Relaxed point defects in BaAl2Te4 (P2/m)

Each is one defect in a periodic cell, named by the atoms that it adds and removes. Nearby atoms may have rearranged, and its site needn't be the most stable one. Unless it was free, the lattice is the bulk crystal's, which may come from another functional.

One Te vacancy (Al16Ba8Te31, charge +2), loosely relaxed in r2SCAN+rVV10:
55
Lattice="11.7803 0 6.9257 11.8566 0 -6.8927 0.0382 12.0978 -6.9092" pbc="T T T"
Al 7.614 12.096 -10.965
Ba 11.819 8.998 -10.39
Te 10.116 12.096 -10.191
Al 16.91 12.094 -9.132
Te 12.836 6.063 -8.638
Te 8.903 8.058 -8.595
Al 10.349 6.041 -7.709
Al 22.03 12.096 -7.575
Al 10.238 12.094 -7.54
Te 11.825 2.013 -6.968
Ba 5.905 9.037 -6.912
Te 11.81 10.057 -6.914
Ba 17.788 8.946 -6.782
Te 15.837 12.093 -6.805
Al 13.267 12.094 -6.244
Al 13.348 6.033 -6.068
Te 6.882 6.116 -5.155
Te 2.948 8.099 -5.163
Te 14.768 3.997 -5.148
Te 10.85 6.028 -5.136
Te 18.699 5.979 -5.14
Te 14.779 8.045 -5.144
Al 16.199 6.019 -4.222
Al 4.381 6.077 -4.237
Al 7.535 12.096 -4.11
Ba 11.782 3.095 -3.483
Ba 11.794 8.984 -3.462
Te 13.788 12.095 -3.513
Te 6.025 2.029 -3.42
Te 17.79 2.054 -3.37
Te 5.976 10.036 -3.384
Te 17.843 10.067 -3.399
Te 9.991 12.095 -3.315
Al 19.236 6.037 -2.572
Al 7.419 6.059 -2.588
Te 8.867 4.036 -1.688
Te 20.685 4.031 -1.667
Te 4.92 6.046 -1.673
Te 12.799 6.031 -1.728
Te 16.738 6.05 -1.657
Te 8.869 8.065 -1.682
Al 10.311 6.053 -0.801
Al 1.481 0 -0.721
Te 3.994 -0.001 -0.157
Te 11.787 10.082 -0.062
Te 11.774 2.033 -0.011
Ba 5.866 3.058 -0.008
Ba 17.747 3.148 0.118
Te 7.718 -0.001 0.185
Te 19.537 0.001 0.198
Al 13.31 6.062 0.842
Te 14.742 4.05 1.766
Te 10.811 6.063 1.771
Ba 11.753 3.109 3.446
Al 16.287 -0.001 4.151

One Te vacancy (Al16Ba8Te31, charge -2), relaxed in r2SCAN+rVV10:
55
Lattice="11.7803 0 6.9257 11.8566 0 -6.8927 0.0382 12.0978 -6.9092" pbc="T T T"
Al 7.553 12.095 -10.937
Al 15.889 12.065 -10.503
Ba 11.913 9.153 -10.392
Te 10.046 12.093 -10.136
Te 12.832 6.068 -8.645
Te 8.931 8.062 -8.617
Al 10.345 6.035 -7.688
Al 10.321 12.093 -7.494
Te 15.743 12.093 -7.494
Ba 17.678 9.198 -6.952
Te 11.811 2.09 -6.895
Ba 5.966 9.116 -6.875
Te 11.874 10.062 -6.889
Te 7.863 12.092 -6.682
Te 19.672 12.093 -6.637
Al 13.489 12.096 -6.287
Al 13.361 6.044 -6.076
Al 13.347 0.044 -5.482
Te 14.815 4.032 -5.17
Te 6.893 5.981 -5.226
Te 18.709 6.114 -5.208
Te 2.995 8.061 -5.173
Te 14.794 8.059 -5.157
Te 10.892 6.055 -5.11
Al 4.429 6.038 -4.254
Al 16.244 6.053 -4.241
Al 7.506 12.09 -4.027
Te 17.845 2.057 -3.488
Ba 11.889 2.925 -3.496
Te 6.062 10.004 -3.496
Te 5.935 2.021 -3.438
Ba 11.85 9.087 -3.376
Te 17.749 10.077 -3.412
Te 9.981 12.092 -3.204
Al 7.455 6.046 -2.653
Al 19.265 6.052 -2.635
Te 8.902 4.03 -1.72
Te 20.68 4.042 -1.693
Te 4.971 6.042 -1.688
Te 12.801 6.024 -1.734
Te 16.78 6.047 -1.674
Te 8.872 8.055 -1.702
Al 10.313 6.054 -0.783
Al 22.148 0.007 -0.541
Te 3.93 0.004 -0.075
Ba 17.64 2.893 -0.061
Te 11.833 2.03 0.012
Ba 5.934 2.978 0.027
Te 11.815 10.056 0.044
Al 13.325 6.05 0.836
Te 14.758 4.034 1.751
Te 10.852 6.038 1.796
Te 13.701 0 3.25
Ba 11.801 3.008 3.52
Al 16.133 0.003 4.219

One Te vacancy (Al16Ba8Te31, charge +1, atomic moments summing to 0.4 μB), loosely relaxed in r2SCAN+rVV10:
55
Lattice="11.7803 0 6.9257 11.8566 0 -6.8927 0.0382 12.0978 -6.9092" pbc="T T T"
Al 7.572 12.096 -10.967
Ba 11.833 9.014 -10.358
Te 10.083 12.095 -10.217
Te 12.829 6.062 -8.627
Te 8.897 8.055 -8.609
Al 10.341 6.048 -7.693
Al 10.243 12.095 -7.565
Al 22.055 12.095 -7.539
Te 11.827 2.018 -6.924
Ba 5.924 9.036 -6.91
Ba 17.716 9.02 -6.853
Te 11.753 10.047 -6.885
Te 15.752 12.091 -6.913
Te 7.765 12.096 -6.785
Te 19.586 12.094 -6.719
Al 13.243 12.093 -6.213
Al 13.344 6.039 -6.057
Te 18.692 6.035 -5.161
Te 6.874 6.063 -5.179
Te 2.952 8.086 -5.16
Te 14.774 4.008 -5.145
Te 10.852 6.037 -5.12
Te 14.763 8.059 -5.14
Al 16.199 6.039 -4.231
Al 4.38 6.056 -4.249
Al 7.586 12.094 -4.178
Te 17.885 2.083 -3.477
Ba 11.794 3.078 -3.453
Te 6.065 10.012 -3.481
Te 5.979 2.026 -3.434
Ba 11.791 9.006 -3.428
Te 17.798 10.069 -3.415
Te 13.726 12.095 -3.431
Te 10.023 12.091 -3.296
Al 19.235 6.034 -2.591
Al 7.417 6.062 -2.609
Al 17.179 0.002 -2.129
Te 8.86 4.039 -1.704
Te 4.92 6.044 -1.685
Te 12.787 6.032 -1.717
Te 16.738 6.05 -1.667
Te 8.86 8.055 -1.662
Te 20.68 4.041 -1.648
Al 10.3 6.046 -0.783
Al 1.509 -0.001 -0.695
Te 4.027 0 -0.099
Te 11.717 2.043 0.02
Ba 5.886 3.06 -0.007
Te 11.792 10.078 -0.007
Ba 17.681 3.079 0.055
Al 13.305 6.055 0.852
Te 14.725 4.035 1.768
Te 10.813 6.057 1.789
Ba 11.75 3.086 3.473
Al 16.235 -0.001 4.184

One Te vacancy (Al16Ba8Te31, charge -1, atomic moments summing to 0.4 μB), relaxed in r2SCAN+rVV10:
55
Lattice="11.7803 0 6.9257 11.8566 0 -6.8927 0.0382 12.0978 -6.9092" pbc="T T T"
Al 15.816 12.076 -10.476
Ba 11.888 9.08 -10.351
Te 10.094 12.094 -10.119
Te 12.823 6.037 -8.624
Te 8.927 8.035 -8.61
Al 10.336 6.013 -7.671
Te 15.678 12.092 -7.601
Al 10.315 12.096 -7.474
Ba 17.671 9.193 -6.962
Ba 5.962 9.084 -6.893
Te 11.852 10.053 -6.87
Te 11.924 2.028 -6.828
Te 7.861 12.095 -6.662
Te 19.69 12.093 -6.633
Al 13.453 12.094 -6.319
Al 13.352 6.044 -6.056
Al 13.532 0.03 -5.637
Te 14.805 4.033 -5.157
Te 6.893 5.995 -5.22
Te 18.711 6.096 -5.2
Te 2.985 8.062 -5.162
Te 14.793 8.059 -5.151
Te 10.879 6.061 -5.096
Al 4.428 6.041 -4.253
Al 16.244 6.049 -4.237
Al 7.567 -0.001 -4.031
Al 7.478 12.091 -4.017
Te 5.977 2.026 -3.468
Te 17.717 2.012 -3.517
Ba 11.863 3.003 -3.452
Te 5.92 10.059 -3.525
Ba 11.862 9.104 -3.352
Te 17.793 10.074 -3.446
Te 9.956 12.093 -3.166
Al 19.262 6.028 -2.628
Al 7.449 6.067 -2.649
Te 20.677 4.01 -1.677
Te 8.895 4.058 -1.709
Te 16.778 6.036 -1.669
Te 4.966 6.052 -1.686
Te 12.789 6.055 -1.714
Te 8.861 8.085 -1.691
Al 10.301 6.079 -0.767
Al 22.163 0.006 -0.506
Te 3.985 0.004 -0.19
Ba 17.63 2.896 -0.063
Te 11.815 2.04 0.039
Ba 5.931 3.009 0.004
Te 11.912 10.106 0.105
Al 13.316 6.05 0.854
Te 14.756 4.033 1.757
Te 10.839 6.029 1.809
Te 13.734 0.001 3.213
Ba 11.814 2.992 3.543
Al 16.177 0.003 4.112

One Ba vacancy (Al16Ba7Te32, charge -2), relaxed in r2SCAN+rVV10:
55
Lattice="11.7803 0 6.9257 11.8566 0 -6.8927 0.0382 12.0978 -6.9092" pbc="T T T"
Te 13.761 12.083 -10.564
Ba 11.879 9.056 -10.354
Te 9.995 12.079 -10.144
Te 12.83 6.05 -8.636
Te 8.918 8.08 -8.614
Al 10.348 6.065 -7.705
Al 10.244 12.067 -7.495
Al 22.108 12.086 -7.522
Te 15.887 12.063 -7.106
Te 11.864 1.999 -6.901
Ba 17.766 9.013 -6.89
Ba 5.947 9.116 -6.905
Te 11.867 10.061 -6.894
Te 19.65 12.064 -6.676
Al 1.658 12.072 -6.321
Al 13.429 12.086 -6.258
Al 13.37 6.002 -6.046
Te 14.817 3.997 -5.226
Te 18.722 5.998 -5.213
Te 6.899 6.064 -5.195
Te 14.797 8.035 -5.155
Te 2.979 8.082 -5.201
Te 10.861 6.058 -5.135
Al 16.254 5.978 -4.291
Al 4.427 6.087 -4.22
Al 7.48 0.025 -4.054
Te 17.714 2.045 -3.466
Te 5.966 2.047 -3.429
Ba 11.837 3.049 -3.447
Ba 11.839 9.065 -3.443
Te 5.937 10.08 -3.445
Te 17.742 10.08 -3.437
Al 16.199 0.026 -2.835
Al 19.25 6.089 -2.673
Al 7.424 5.981 -2.599
Te 12.815 6.057 -1.755
Te 8.863 3.998 -1.667
Te 20.691 4.068 -1.709
Te 4.954 5.997 -1.679
Te 16.78 6.059 -1.695
Te 8.88 8.037 -1.73
Al 10.307 6.002 -0.842
Te 4.078 0.073 -0.194
Te 11.814 1.996 0.016
Ba 17.731 3.007 0.016
Te 11.816 10.063 0.005
Te 7.747 0.066 0.195
Al 13.333 6.064 0.814
Te 14.767 4.064 1.743
Te 10.853 6.049 1.747
Al 7.426 0.047 2.808
Te 13.695 0.004 3.282
Ba 11.801 3.046 3.463
Te 9.906 0.002 3.651
Al 16.177 0.052 4.119

One Ba vacancy (Al16Ba7Te32, charge -1, atomic moments summing to 0.6 μB), relaxed in r2SCAN+rVV10:
55
Lattice="11.7803 0 6.9257 11.8566 0 -6.8927 0.0382 12.0978 -6.9092" pbc="T T T"
Te 13.76 12.088 -10.551
Ba 11.881 9.058 -10.351
Te 10.004 12.077 -10.151
Te 12.827 6.048 -8.637
Te 8.917 8.078 -8.609
Al 10.345 6.063 -7.699
Al 10.244 12.061 -7.501
Al 22.108 12.082 -7.528
Te 15.891 12.061 -7.088
Te 11.855 2.003 -6.89
Ba 17.768 9.019 -6.884
Ba 5.962 9.115 -6.898
Te 11.868 10.061 -6.892
Te 19.648 12.072 -6.68
Al 1.652 12.088 -6.304
Al 13.427 12.095 -6.25
Al 13.369 5.997 -6.057
Te 14.834 3.995 -5.261
Te 18.722 5.997 -5.214
Te 6.901 6.064 -5.206
Te 14.797 8.032 -5.153
Te 2.98 8.081 -5.2
Te 10.86 6.055 -5.131
Al 16.253 5.982 -4.283
Al 4.427 6.089 -4.228
Al 7.491 0.023 -4.059
Te 17.706 2.041 -3.491
Ba 11.851 3.046 -3.457
Te 5.967 2.043 -3.42
Ba 11.843 9.062 -3.442
Te 5.939 10.08 -3.441
Te 17.743 10.083 -3.433
Te 9.945 12.089 -3.266
Al 16.197 0.019 -2.815
Al 19.246 6.082 -2.67
Al 7.417 5.982 -2.617
Te 12.812 6.048 -1.756
Te 8.857 4.003 -1.69
Te 20.686 4.064 -1.717
Te 4.95 5.998 -1.682
Te 16.774 6.066 -1.692
Te 8.875 8.029 -1.716
Al 10.309 6.005 -0.826
Te 4.081 0.062 -0.177
Te 11.807 1.997 0.025
Ba 17.726 3.012 0.005
Te 11.823 10.067 0.006
Te 7.744 0.106 0.184
Al 13.334 6.058 0.811
Te 14.769 4.062 1.74
Te 10.852 6.05 1.752
Al 7.43 0.046 2.798
Te 13.695 0.012 3.289
Ba 11.796 3.04 3.455
Al 16.172 0.042 4.134

One Al vacancy (Al15Ba8Te32, charge -3), relaxed in r2SCAN+rVV10:
55
Lattice="11.7803 0 6.9257 11.8566 0 -6.8927 0.0382 12.0978 -6.9092" pbc="T T T"
Ba 11.986 9.205 -10.329
Te 9.954 12.096 -10.146
Te 12.845 6.067 -8.659
Te 8.945 8.077 -8.634
Al 10.362 6.061 -7.694
Al 10.282 12.095 -7.508
Al 22.105 12.095 -7.531
Ba 17.624 9.216 -7.046
Te 11.839 2.028 -6.904
Te 11.849 10.083 -6.856
Ba 6.009 9.102 -6.831
Te 7.833 12.096 -6.679
Te 19.643 12.095 -6.644
Al 13.493 12.096 -6.193
Al 13.371 6.045 -6.086
Te 14.83 4.052 -5.186
Te 6.896 5.911 -5.239
Te 18.715 6.183 -5.22
Te 3.01 8.041 -5.198
Te 14.77 8.078 -5.164
Te 10.9 6.012 -5.119
Al 4.428 6.013 -4.283
Al 16.246 6.078 -4.265
Al 7.438 -0.001 -4.026
Al 7.329 12.095 -3.999
Te 13.858 -0.001 -3.61
Te 5.872 2.031 -3.452
Te 17.908 2.179 -3.516
Te 6.091 9.911 -3.532
Te 13.634 12.096 -3.542
Ba 11.945 2.89 -3.425
Ba 11.775 9.075 -3.435
Te 17.693 10.065 -3.433
Te 9.897 12.095 -3.248
Al 16.127 12.096 -2.802
Al 7.46 6.033 -2.672
Al 19.278 6.064 -2.653
Te 8.909 4.018 -1.73
Te 20.699 4.068 -1.686
Te 4.978 6.012 -1.716
Te 12.806 6.028 -1.749
Te 16.796 6.078 -1.698
Te 8.881 8.024 -1.698
Al 10.325 6.032 -0.782
Te 4.002 -0.001 -0.197
Te 15.773 -0.001 -0.244
Ba 17.587 2.877 -0.146
Te 11.802 10.067 0.009
Te 11.81 2.011 0.052
Ba 5.974 2.993 0.073
Al 1.539 -0.001 0.786
Al 13.333 6.048 0.824
Te 14.734 4.014 1.74
Te 10.863 6.081 1.793
Ba 11.737 3.018 3.47

One Al vacancy (Al15Ba8Te32, charge -2, atomic moments summing to 0.6 μB), relaxed in r2SCAN+rVV10:
55
Lattice="11.7803 0 6.9257 11.8566 0 -6.8927 0.0382 12.0978 -6.9092" pbc="T T T"
Al 7.51 12.096 -10.932
Ba 11.918 9.082 -10.304
Te 12.849 6.025 -8.641
Te 8.933 8.056 -8.623
Al 10.359 6.043 -7.686
Te 15.667 12.094 -7.614
Al 10.284 12.095 -7.497
Al 22.098 12.095 -7.508
Ba 17.636 9.201 -7.058
Te 11.836 10.066 -6.852
Te 11.853 2.012 -6.847
Ba 6.022 9.081 -6.823
Te 19.622 12.095 -6.639
Al 13.47 12.096 -6.292
Al 13.368 6.045 -6.069
Te 14.819 4.047 -5.161
Te 6.902 5.911 -5.235
Te 18.719 6.185 -5.217
Te 3.001 8.043 -5.177
Te 14.78 8.079 -5.167
Te 10.891 6.054 -5.11
Al 4.434 6.015 -4.278
Al 16.25 6.077 -4.261
Al 7.358 12.096 -3.999
Te 13.74 12.096 -3.655
Te 13.716 0 -3.475
Te 5.898 2.03 -3.459
Te 17.899 2.162 -3.519
Te 6.085 9.931 -3.533
Ba 11.876 3.014 -3.399
Ba 11.803 9.095 -3.416
Te 17.719 10.064 -3.437
Te 9.95 0 -3.229
Te 9.925 12.093 -3.226
Al 16.179 12.096 -2.767
Al 19.276 6.042 -2.651
Al 7.459 6.055 -2.668
Te 8.897 4.039 -1.717
Te 20.707 4.047 -1.681
Te 4.978 6.01 -1.711
Te 12.81 6.066 -1.732
Te 16.794 6.083 -1.694
Te 8.887 8.05 -1.695
Al 10.32 6.052 -0.776
Te 4.029 -0.001 -0.157
Ba 17.597 2.89 -0.156
Te 11.796 2.027 0.056
Ba 5.985 3.014 0.082
Te 11.816 10.083 0.064
Te 7.798 -0.001 0.225
Al 1.582 -0.001 0.792
Al 13.329 6.047 0.839
Te 14.745 4.014 1.736
Te 10.853 6.038 1.799
Ba 11.763 2.998 3.488

One interstitial Te atom (Al16Ba8Te33, charge -2), loosely relaxed in r2SCAN+rVV10:
57
Lattice="11.7803 0 6.9257 11.8566 0 -6.8927 0.0382 12.0978 -6.9092" pbc="T T T"
Te 13.756 12.083 -10.553
Ba 11.774 9.176 -10.214
Al 16.243 11.994 -9.769
Te 12.778 6.061 -8.721
Te 8.832 8.005 -8.626
Al 10.314 6.029 -7.728
Al 22.117 12.015 -7.415
Te 15.94 11.941 -7.123
Te 4.032 12.022 -7.137
Ba 17.818 9.052 -6.967
Te 11.857 1.986 -6.926
Ba 5.732 8.89 -6.945
Te 11.6 10.348 -6.774
Te 7.655 11.569 -6.832
Te 19.677 12.063 -6.554
Al 1.585 12.062 -6.281
Al 13.477 12.089 -6.323
Al 13.363 6.059 -6.17
Te 14.819 4.021 -5.349
Te 6.878 6.029 -5.27
Te 18.728 6.03 -5.239
Te 10.905 6.086 -5.172
Te 14.808 8.057 -5.243
Te 2.929 8.08 -5.05
Al 16.236 6.008 -4.362
Al 4.431 6.069 -4.231
Al 7.541 0.022 -3.945
Te 13.741 12.086 -3.673
Te 5.882 2.02 -3.479
Ba 11.921 3.068 -3.539
Ba 11.874 9.078 -3.453
Te 6.068 10.134 -3.503
Te 17.762 10.051 -3.46
Te 17.605 2.016 -3.445
Te 9.963 11.913 -3.084
Te 9.942 0.201 -3.021
Al 16.182 12.06 -2.84
Al 19.254 5.963 -2.668
Al 7.474 6.12 -2.722
Te 8.933 4.115 -1.946
Te 16.735 5.914 -1.783
Te 20.687 3.984 -1.665
Te 5.027 6.003 -1.689
Te 12.831 6.103 -1.743
Te 8.918 8.093 -1.748
Al 10.325 6.056 -0.832
Al 10.054 0.564 -0.277
Te 12.345 2.17 -0.245
Ba 6.04 2.879 -0.044
Ba 17.688 2.93 -0.025
Te 11.824 9.999 0.106
Al 13.325 6.081 0.845
Te 9.053 2.441 1.429
Te 10.844 6.131 1.746
Te 14.793 4.082 1.758
Al 7.62 0.323 2.582
Ba 11.775 2.964 3.356

One interstitial Te atom (Al16Ba8Te33, charge -1, atomic moments summing to 0.6 μB), loosely relaxed in r2SCAN+rVV10:
57
Lattice="11.7803 0 6.9257 11.8566 0 -6.8927 0.0382 12.0978 -6.9092" pbc="T T T"
Ba 11.776 9.188 -10.248
Al 16.182 11.995 -9.751
Te 12.802 6.097 -8.711
Te 8.845 8.019 -8.631
Al 10.332 6.043 -7.733
Al 22.097 12.082 -7.485
Te 15.956 11.94 -7.114
Te 4.035 12.005 -7.143
Te 11.865 2.013 -6.976
Ba 5.757 8.884 -6.965
Ba 17.828 9.019 -6.885
Te 11.639 10.347 -6.809
Te 7.702 11.605 -6.721
Te 19.669 12.067 -6.583
Al 1.58 12.078 -6.322
Al 13.374 6.061 -6.155
Te 14.821 4.014 -5.324
Te 6.898 6.023 -5.236
Te 18.734 6.005 -5.221
Te 10.904 6.091 -5.173
Te 14.817 8.056 -5.211
Te 2.93 8.08 -5.082
Al 16.239 6.001 -4.337
Al 4.434 6.074 -4.224
Al 7.424 11.989 -4.144
Al 7.525 0.037 -3.967
Te 13.688 0.01 -3.676
Ba 11.901 3.083 -3.563
Te 5.883 2.035 -3.465
Ba 11.862 9.101 -3.483
Te 17.695 1.92 -3.45
Te 5.874 9.96 -3.443
Te 17.76 10.071 -3.433
Te 9.883 12.011 -3.204
Te 9.916 0.211 -3.019
Al 16.166 12.08 -2.841
Al 19.267 5.968 -2.654
Al 7.457 6.11 -2.679
Te 8.959 4.122 -1.857
Te 16.752 5.898 -1.763
Te 12.842 6.126 -1.759
Te 8.906 8.108 -1.758
Te 20.71 3.991 -1.674
Te 5.011 5.997 -1.67
Al 10.359 6.111 -0.83
Al 10.134 0.55 -0.31
Te 12.396 2.185 -0.282
Ba 5.999 2.854 -0.016
Ba 17.716 2.941 -0.013
Te 11.787 10.047 0.037
Al 13.458 0.001 0.583
Al 13.34 6.078 0.824
Te 9.156 2.537 1.313
Te 14.813 4.087 1.741
Te 10.858 6.144 1.745
Te 13.683 0.012 3.23
Ba 11.835 3.033 3.353

One interstitial Ba atom (Al16Ba9Te32, charge +2), loosely relaxed in r2SCAN+rVV10:
57
Lattice="11.7803 0 6.9257 11.8566 0 -6.8927 0.0382 12.0978 -6.9092" pbc="T T T"
Al 7.552 12.077 -10.974
Ba 11.881 9.092 -10.373
Al 16.196 12.059 -9.758
Te 8.927 8.085 -8.654
Te 12.903 6.167 -8.612
Al 10.408 6.123 -7.716
Al 10.29 12.09 -7.525
Te 4.04 12.017 -7.151
Ba 5.978 9.065 -6.9
Ba 17.748 9.095 -6.864
Te 11.841 10.071 -6.897
Te 11.842 2.023 -6.804
Te 19.642 12.096 -6.685
Al 1.582 12.059 -6.282
Al 13.435 12.061 -6.263
Al 13.345 6.088 -6.027
Te 6.939 6.046 -5.187
Te 18.674 6.02 -5.199
Te 2.967 8.07 -5.245
Te 14.719 4.031 -5.107
Te 10.847 6.042 -5.139
Te 14.811 8.069 -5.106
Al 4.433 6.082 -4.32
Al 16.186 6.019 -4.203
Al 7.473 12.025 -4.025
Te 13.706 0.005 -3.643
Te 13.734 12.01 -3.644
Te 5.897 1.985 -3.528
Te 17.712 2.017 -3.521
Ba 11.787 3.041 -3.389
Ba 11.794 9.055 -3.45
Te 5.919 10.029 -3.445
Te 17.803 10.028 -3.427
Te 9.967 0.019 -3.235
Al 16.199 12.024 -2.863
Al 7.397 6.103 -2.607
Al 19.27 6.07 -2.608
Te 12.766 6.041 -1.765
Te 8.799 4.04 -1.668
Te 20.786 4.058 -1.696
Te 16.802 6.031 -1.659
Te 4.895 6.147 -1.734
Te 8.864 8.074 -1.653
Al 10.31 6.063 -0.785
Al 22.069 0.018 -0.577
Ba 5.469 3.036 -0.251
Te 15.853 0.034 -0.218
Ba 17.787 3.023 -0.029
Te 11.783 10.061 -0.012
Te 11.836 2.035 0.073
Te 7.752 0.086 0.218
Al 13.378 6.023 0.773
Te 14.841 4.032 1.659
Ba 8.893 3.122 1.776
Te 10.908 6.03 1.804
Te 9.93 0.099 3.658
Ba 12.291 3.054 3.758

One interstitial Ba atom (Al16Ba9Te32, charge +1, atomic moments summing to 0.4 μB), loosely relaxed in r2SCAN+rVV10:
57
Lattice="11.7803 0 6.9257 11.8566 0 -6.8927 0.0382 12.0978 -6.9092" pbc="T T T"
Al 7.546 12.091 -10.981
Te 13.742 12.094 -10.548
Ba 11.884 9.086 -10.368
Al 16.201 12.068 -9.75
Te 12.89 6.159 -8.612
Te 8.931 8.087 -8.647
Al 10.402 6.118 -7.713
Al 10.289 12.09 -7.529
Te 4.044 11.996 -7.15
Ba 5.993 9.069 -6.892
Ba 17.746 9.089 -6.858
Te 11.84 10.068 -6.897
Te 11.853 2.019 -6.811
Te 19.645 12.096 -6.692
Al 1.587 12.055 -6.281
Al 13.432 12.057 -6.256
Al 13.34 6.094 -6.028
Te 6.937 6.043 -5.19
Te 18.674 6.055 -5.187
Te 2.976 8.073 -5.242
Te 14.717 4.045 -5.113
Te 10.84 6.048 -5.134
Te 14.803 8.077 -5.101
Al 4.434 6.08 -4.313
Al 16.188 6.023 -4.205
Al 7.475 12.045 -4.035
Te 13.739 11.998 -3.638
Te 5.886 1.993 -3.53
Te 17.679 2.025 -3.536
Ba 11.795 3.044 -3.405
Ba 11.787 9.053 -3.443
Te 5.93 10.041 -3.438
Te 17.817 10.031 -3.426
Te 9.964 0.018 -3.242
Al 16.204 12.025 -2.858
Al 7.399 6.095 -2.606
Al 19.261 6.078 -2.605
Te 12.772 6.044 -1.763
Te 8.818 4.047 -1.68
Te 20.759 4.073 -1.683
Te 4.902 6.145 -1.73
Te 16.788 6.05 -1.656
Te 8.86 8.072 -1.655
Al 10.311 6.063 -0.783
Al 22.076 0.019 -0.582
Te 15.851 0.025 -0.208
Ba 5.55 3.032 -0.197
Ba 17.774 3.02 -0.053
Te 11.847 2.02 0.049
Te 11.778 10.056 0
Te 7.759 0.045 0.207
Al 13.374 6.028 0.779
Te 14.841 4.037 1.653
Ba 8.905 3.097 1.794
Te 10.905 6.052 1.795
Te 9.934 0.074 3.661
Ba 12.216 3.042 3.697

One interstitial Al atom (Al17Ba8Te32, charge +3), relaxed in r2SCAN+rVV10:
57
Lattice="11.7803 0 6.9257 11.8566 0 -6.8927 0.0382 12.0978 -6.9092" pbc="T T T"
Ba 11.807 8.998 -10.37
Al 16.296 11.879 -9.477
Te 12.806 6.012 -8.711
Te 8.905 8.051 -8.605
Al 10.314 6.008 -7.742
Al 10.29 12.084 -7.522
Al 22.041 12.069 -7.501
Te 11.816 1.995 -6.869
Ba 5.958 9.005 -6.883
Te 11.867 10.056 -6.92
Te 15.879 12.074 -6.942
Ba 17.82 9.029 -6.798
Te 7.785 12.074 -6.732
Al 1.448 11.997 -6.411
Al 13.217 6.147 -6.185
Te 14.855 4.093 -5.25
Te 10.828 6.03 -5.163
Te 18.809 6.041 -5.16
Te 6.905 6.067 -5.199
Te 14.802 7.965 -5.175
Te 2.961 8.09 -5.186
Al 15.522 1.592 -4.937
Al 4.403 6.069 -4.268
Al 16.366 6.079 -4.214
Al 7.538 11.934 -4.132
Al 7.535 0.005 -4.042
Te 13.793 0.119 -3.635
Te 17.707 1.932 -3.461
Te 6.005 2.091 -3.452
Ba 11.83 9.035 -3.472
Ba 11.774 3.104 -3.419
Te 5.951 9.964 -3.408
Te 17.718 10.122 -3.365
Te 10.002 0 -3.246
Al 19.279 6.022 -2.573
Al 7.442 6.11 -2.64
Te 8.935 4.1 -1.778
Te 12.837 6.071 -1.761
Te 20.672 3.972 -1.695
Te 16.772 6.012 -1.666
Te 4.955 6.091 -1.697
Te 8.892 8.099 -1.705
Al 10.36 6.099 -0.817
Te 3.97 0.031 -0.181
Ba 6.151 3.173 -0.13
Te 11.799 2.024 0.01
Te 11.718 9.991 0.017
Ba 17.713 3.076 0.091
Te 19.553 0.01 0.242
Al 13.316 -0.001 0.687
Al 13.328 6.055 0.817
Te 14.755 4.047 1.75
Te 10.836 6.04 1.75
Te 13.658 0.006 3.336
Ba 11.773 3.039 3.427
Te 9.909 0.012 3.662
Al 16.17 0.116 3.899

One interstitial Al atom (Al17Ba8Te32, charge +2, atomic moments summing to 0.5 μB), relaxed in r2SCAN+rVV10:
57
Lattice="11.7803 0 6.9257 11.8566 0 -6.8927 0.0382 12.0978 -6.9092" pbc="T T T"
Al 7.582 12.088 -10.954
Ba 11.804 9.01 -10.368
Al 16.328 11.909 -9.481
Te 12.798 6.067 -8.69
Te 8.885 8.056 -8.631
Al 10.314 6.046 -7.728
Al 10.282 12.087 -7.511
Al 22.071 12.073 -7.501
Te 4.019 11.995 -7.2
Te 11.856 1.984 -6.884
Ba 5.937 8.996 -6.916
Te 11.846 10.049 -6.918
Te 15.881 12.062 -6.943
Ba 17.838 9.023 -6.823
Te 7.79 12.062 -6.698
Al 1.506 11.982 -6.411
Al 13.355 12.084 -6.241
Al 13.226 6.262 -6.145
Te 14.751 4.183 -5.305
Te 18.756 6.021 -5.175
Te 6.892 6.069 -5.202
Te 10.807 6.091 -5.15
Te 2.958 8.082 -5.181
Te 14.818 8.101 -5.16
Al 15.607 1.631 -4.962
Al 4.399 6.067 -4.257
Al 16.287 6.103 -4.251
Al 7.544 11.947 -4.085
Te 13.835 0.11 -3.66
Te 5.97 2.032 -3.448
Ba 11.78 3.119 -3.447
Ba 11.836 9.049 -3.441
Te 5.955 9.957 -3.418
Te 17.77 10.07 -3.412
Te 17.813 1.931 -3.317
Te 10.009 0.011 -3.238
Al 19.258 6.019 -2.596
Al 7.438 6.088 -2.64
Te 8.906 4.072 -1.759
Te 12.827 6.06 -1.753
Te 20.681 4.001 -1.671
Te 16.752 6.004 -1.693
Te 4.954 6.075 -1.691
Te 8.893 8.078 -1.71
Al 10.344 6.07 -0.816
Ba 6.048 3.101 -0.097
Te 11.807 2.023 0.002
Te 11.727 9.99 0.024
Ba 17.723 3.071 0.102
Te 19.582 0.013 0.244
Al 13.319 6.052 0.826
Te 14.751 4.045 1.757
Te 10.827 6.04 1.753
Te 13.65 0.012 3.302
Ba 11.778 3.059 3.444
Te 9.934 0.002 3.665
Al 16.156 0.014 3.921
